Relaxed crystal structures

K2SrMgSb2 (Pmc21), relaxed in r2SCAN+rVV10:
{"group": "Pmc2_1", "cell": {"a": 4.988, "b": 9.792, "c": 8.183}, "sites": [["K", "2a", 0, 0.1589, 0], ["K", "2b", 0.5, 0.0773, 0.3103], ["Sr", "2a", 0, 0.4534, 0.3335], ["Mg", "2b", 0.5, 0.325, 0.6796], ["Sb", "2a", 0, 0.1895, 0.5894], ["Sb", "2b", 0.5, 0.3917, 0.0458]]}

CoAs2 (P21/c), relaxed in r2SCAN+rVV10:
{"group": "P2_1/c", "cell": {"a": 5.869, "b": 5.83, "c": 5.92, "beta": 115.91}, "sites": [["Co", "4e", 0.2286, 0.0011, 0.2155], ["As", "4e", 0.1572, 0.1346, 0.8256], ["As", "4e", 0.3459, 0.6327, 0.1334]]}

CoAs2 (P21/c), relaxed in r2SCAN:
{"group": "P2_1/c", "cell": {"a": 5.886, "b": 5.847, "c": 5.937, "beta": 115.77}, "sites": [["Co", "4e", 0.2286, 0.0012, 0.2157], ["As", "4e", 0.1571, 0.1344, 0.8259], ["As", "4e", 0.3459, 0.6324, 0.1335]]}
